Relaxed structures: R-3m RbErS2(0001) on P42/nmc HfO2(101)

6 cells of RbErS2(0001) on 4 of HfO2(101), with [1-100] along [1-1-1]; the film is strained by +4.4% and +2.9% in the plane and −2.8% along its normal. The learned potential PET-MAD placed the film on the substrate, for up to three pairs of terminations. DFT then relaxed up to 6 Å on each side of the interface, with the rest of the substrate held and the rest of the film rigid, and the same atoms of each slab alone.

The interface (18 Er, 56 Hf, 112 O, 18 Rb and 36 S atoms), relaxed in r2SCAN+rVV10:
240
Lattice="3.5642 6.265 0 -10.6927 6.265 0 0 0 57.6" pbc="T T F"
O -8.926 5.682 6.912
O -5.362 5.683 6.912
O -1.798 5.683 6.912
O 1.766 5.683 6.912
O -3.564 2.238 7.115
O 0 2.238 7.115
O -7.128 8.503 7.115
O -3.564 8.503 7.115
Hf -1.788 1.302 7.746
Hf -8.917 7.567 7.746
Hf -5.352 7.567 7.746
Hf -1.788 7.567 7.746
Hf -7.116 4.524 7.843
Hf -3.552 4.524 7.843
Hf 0.012 4.524 7.843
Hf -7.116 10.789 7.843
O -5.343 3.644 8.427
O -1.779 3.644 8.427
O 1.786 3.644 8.427
O -5.343 9.909 8.427
O -0.006 0.114 8.672
O -7.134 6.379 8.672
O -3.57 6.379 8.672
O -0.006 6.379 8.672
O -1.786 1.509 9.814
O -8.915 7.774 9.814
O -5.35 7.774 9.814
O -1.786 7.774 9.814
O -7.126 4.261 10.076
O -3.562 4.261 10.076
O 0.002 4.262 10.076
O -7.126 10.527 10.076
Hf 0.001 0.277 10.716
Hf -5.347 3.38 10.672
Hf -1.783 3.38 10.672
Hf 1.781 3.38 10.672
Hf -7.127 6.542 10.716
Hf -3.563 6.542 10.716
Hf 0.001 6.542 10.716
Hf -5.347 9.645 10.672
O -8.91 5.679 11.299
O -5.346 5.679 11.299
O -1.782 5.679 11.299
O 1.782 5.679 11.299
O -3.564 2.149 11.566
O 0 2.149 11.566
O -7.128 8.414 11.566
O -3.564 8.414 11.566
O -5.346 3.565 12.756
O -1.782 3.565 12.756
O 1.782 3.565 12.756
O -5.346 9.83 12.756
O 0 0.022 13.041
O -7.128 6.287 13.041
O -3.564 6.287 13.041
O 0 6.287 13.041
Hf -3.564 2.3 13.631
Hf 0 2.3 13.631
Hf -8.911 5.433 13.631
Hf -5.346 5.433 13.631
Hf -1.782 5.433 13.631
Hf 1.782 5.433 13.631
Hf -7.128 8.565 13.631
Hf -3.564 8.565 13.631
O -1.782 1.446 14.222
O -8.911 7.711 14.222
O -5.346 7.712 14.222
O -1.782 7.712 14.222
O -3.564 4.168 14.506
O 0 4.168 14.506
O -7.128 10.433 14.506
O -3.564 10.433 14.506
O -8.911 5.593 15.688
O -5.346 5.593 15.688
O -1.782 5.593 15.688
O 1.782 5.593 15.688
O 0 2.05 15.972
O -7.128 8.315 15.972
O -3.564 8.315 15.972
O 0 8.315 15.972
Hf -1.782 1.196 16.562
Hf -7.128 4.328 16.562
Hf -3.564 4.328 16.562
Hf 0 4.328 16.562
Hf -8.911 7.461 16.562
Hf -5.346 7.461 16.562
Hf -1.782 7.461 16.562
Hf -7.128 10.593 16.562
O -5.346 3.474 17.153
O -1.782 3.474 17.153
O 1.782 3.474 17.153
O -5.346 9.739 17.153
O -7.128 6.196 17.437
O -3.564 6.196 17.437
O 0 6.196 17.437
O -7.128 12.461 17.437
O -1.782 1.356 18.619
O -8.911 7.621 18.619
O -5.346 7.621 18.619
O -1.782 7.621 18.619
O -3.564 4.077 18.903
O 0 4.077 18.903
O -7.128 10.342 18.903
O -3.564 10.342 18.903
Hf 0 0.091 19.494
Hf -5.346 3.223 19.494
Hf -1.782 3.223 19.494
Hf 1.782 3.223 19.494
Hf -7.128 6.356 19.494
Hf -3.564 6.356 19.494
Hf 0 6.356 19.494
Hf -5.346 9.488 19.494
O -8.911 5.502 20.084
O -5.346 5.502 20.084
O -1.782 5.502 20.084
O 1.782 5.502 20.084
O 0 1.959 20.369
O -7.128 8.224 20.369
O -3.564 8.224 20.369
O 0 8.224 20.369
O -5.352 3.372 21.562
O -1.756 3.369 21.56
O 1.804 3.374 21.554
O -5.308 9.655 21.57
O -3.584 6.12 21.844
O -0.003 6.101 21.815
O -7.149 12.396 21.827
O -7.119 6.092 21.869
Hf -0.045 2.136 22.443
Hf 1.766 5.245 22.422
Hf -8.938 5.267 22.398
Hf -1.798 5.255 22.395
Hf -7.166 8.429 22.437
Hf -3.614 2.124 22.454
Hf -5.338 5.228 22.473
Hf -3.546 8.387 22.471
O -8.938 7.509 23.016
O -1.788 7.489 23.025
O -1.831 1.265 23.08
O -5.37 7.577 23.078
O -3.561 3.987 23.299
O 0.058 4.012 23.292
O -7.118 10.31 23.289
O -3.443 10.235 23.404
O -8.872 5.384 24.442
O -1.748 5.355 24.425
O 1.818 5.41 24.478
O -5.184 5.473 24.521
O -0.019 1.884 24.662
O -7.211 8.214 24.651
O -3.552 8.029 24.807
O -0.054 8.165 24.782
Hf -8.983 7.237 25.246
Hf -5.484 7.391 25.233
Hf 0.028 4.184 25.348
Hf 1.719 7.313 25.302
Hf -7.095 4.21 25.439
Hf -3.564 4.166 25.395
Hf -1.815 7.1 25.433
Hf -7.148 10.521 25.365
O -1.734 3.21 26.011
O 1.777 3.279 26.035
O -5.366 9.523 25.961
O -5.358 3.378 26.091
O 0.022 6.048 26.207
O -7.074 6.166 26.173
O -7.039 12.39 26.19
O -3.202 5.894 26.422
Rb -5.005 6.085 28.946
Rb -1.446 4.209 28.958
Rb -8.557 8.251 28.975
S -0.267 2.008 30.919
S -7.392 6.155 30.942
S -3.834 8.226 30.936
S -3.822 4.074 30.952
S -0.259 6.171 30.987
S -7.396 10.319 30.95
Er -2.653 1.962 32.324
Er -6.231 4.033 32.321
Er -9.791 6.131 32.313
Er 0.934 4.096 32.368
Er -2.632 6.187 32.378
Er -6.195 8.26 32.362
S -5.035 6.143 33.749
S 2.119 6.171 33.749
S -8.6 8.23 33.743
S -5.023 10.341 33.743
S -1.464 4.059 33.754
S -1.459 8.263 33.755
Rb -0.286 1.981 36.058
Rb -3.851 4.069 36.058
Rb -7.415 6.158 36.058
Rb -0.286 6.158 36.058
Rb -3.851 8.246 36.058
Rb -7.415 10.334 36.058
S -2.658 1.983 38.358
S -6.223 4.071 38.358
S 0.906 4.071 38.358
S -9.787 6.16 38.358
S -2.659 6.16 38.358
S -6.223 8.248 38.358
Er -1.474 4.069 39.756
Er -5.038 6.158 39.756
Er 2.09 6.158 39.756
Er -8.602 8.246 39.756
Er -1.474 8.246 39.756
Er -5.038 10.334 39.756
S -0.289 1.982 41.156
S -3.853 4.07 41.156
S -7.417 6.158 41.156
S -0.289 6.158 41.156
S -3.853 8.247 41.156
S -7.417 10.335 41.156
Rb -2.663 1.981 43.456
Rb -6.227 4.069 43.456
Rb 0.902 4.069 43.456
Rb -9.791 6.158 43.456
Rb -2.663 6.158 43.456
Rb -6.227 8.246 43.456
S -1.472 4.087 45.742
S 2.073 6.143 45.743
S -5.037 6.175 45.742
S -1.492 8.231 45.743
S -8.601 8.264 45.742
S -5.056 10.32 45.743
Er -0.309 1.964 47.155
Er -3.873 4.052 47.155
Er -7.438 6.14 47.155
Er -0.286 6.183 47.215
Er -3.85 8.271 47.215
Er -7.414 10.359 47.215
S -2.673 1.995 48.596
S -6.237 4.083 48.596
S 0.875 4.053 48.629
S -2.689 6.141 48.629
S -9.801 6.171 48.596
S -6.253 8.23 48.629
Rb -1.524 4.045 50.644
Rb -5.088 6.134 50.644
Rb -8.653 8.222 50.644

The strained slab of R-3m RbErS2(0001) alone (18 Er, 18 Rb and 36 S atoms), relaxed in r2SCAN+rVV10:
72
Lattice="3.5642 6.265 0 -10.6927 6.265 0 0 0 35.84" pbc="T T F"
Rb -1.416 4.085 7.122
Rb -4.979 6.173 7.122
Rb -8.544 8.262 7.122
S -0.25 1.986 9.086
S -3.814 4.074 9.087
S -0.261 6.14 9.121
S -7.378 6.162 9.086
S -3.825 8.228 9.121
S -7.389 10.316 9.121
Er -2.652 1.945 10.477
Er -6.217 4.034 10.477
Er 0.942 4.085 10.533
Er -9.781 6.122 10.477
Er -2.623 6.174 10.533
Er -6.187 8.262 10.532
S -1.462 4.045 11.91
S -5.026 6.133 11.91
S 2.121 6.166 11.906
S -8.591 8.221 11.91
S -1.444 8.255 11.907
S -5.008 10.343 11.906
Rb -0.277 1.974 14.222
Rb -3.842 4.062 14.222
Rb -7.406 6.151 14.222
Rb -0.277 6.151 14.222
Rb -3.842 8.239 14.222
Rb -7.406 10.327 14.222
S -2.65 1.976 16.522
S -6.214 4.064 16.522
S 0.915 4.064 16.522
S -9.778 6.152 16.522
S -2.65 6.152 16.522
S -6.214 8.241 16.522
Er -1.465 4.062 17.92
Er -5.029 6.151 17.92
Er 2.099 6.151 17.92
Er -8.593 8.239 17.92
Er -1.465 8.239 17.92
Er -5.029 10.327 17.92
S -0.28 1.975 19.321
S -3.844 4.063 19.321
S -7.408 6.151 19.321
S -0.28 6.151 19.321
S -3.844 8.239 19.321
S -7.408 10.328 19.321
Rb -2.654 1.974 21.62
Rb -6.218 4.062 21.62
Rb 0.911 4.062 21.62
Rb -9.782 6.151 21.62
Rb -2.654 6.151 21.62
Rb -6.218 8.239 21.62
S -1.464 4.08 23.906
S 2.081 6.136 23.907
S -5.028 6.168 23.906
S -1.483 8.224 23.907
S -8.592 8.257 23.906
S -5.047 10.312 23.907
Er -0.3 1.956 25.319
Er -3.864 4.045 25.319
Er -7.429 6.133 25.319
Er -0.277 6.175 25.38
Er -3.841 8.264 25.38
Er -7.406 10.352 25.38
S -2.664 1.988 26.761
S 0.884 4.046 26.794
S -6.228 4.076 26.761
S -2.68 6.134 26.794
S -9.792 6.164 26.761
S -6.244 8.222 26.794
Rb -1.515 4.038 28.808
Rb -5.08 6.127 28.808
Rb -8.644 8.215 28.808
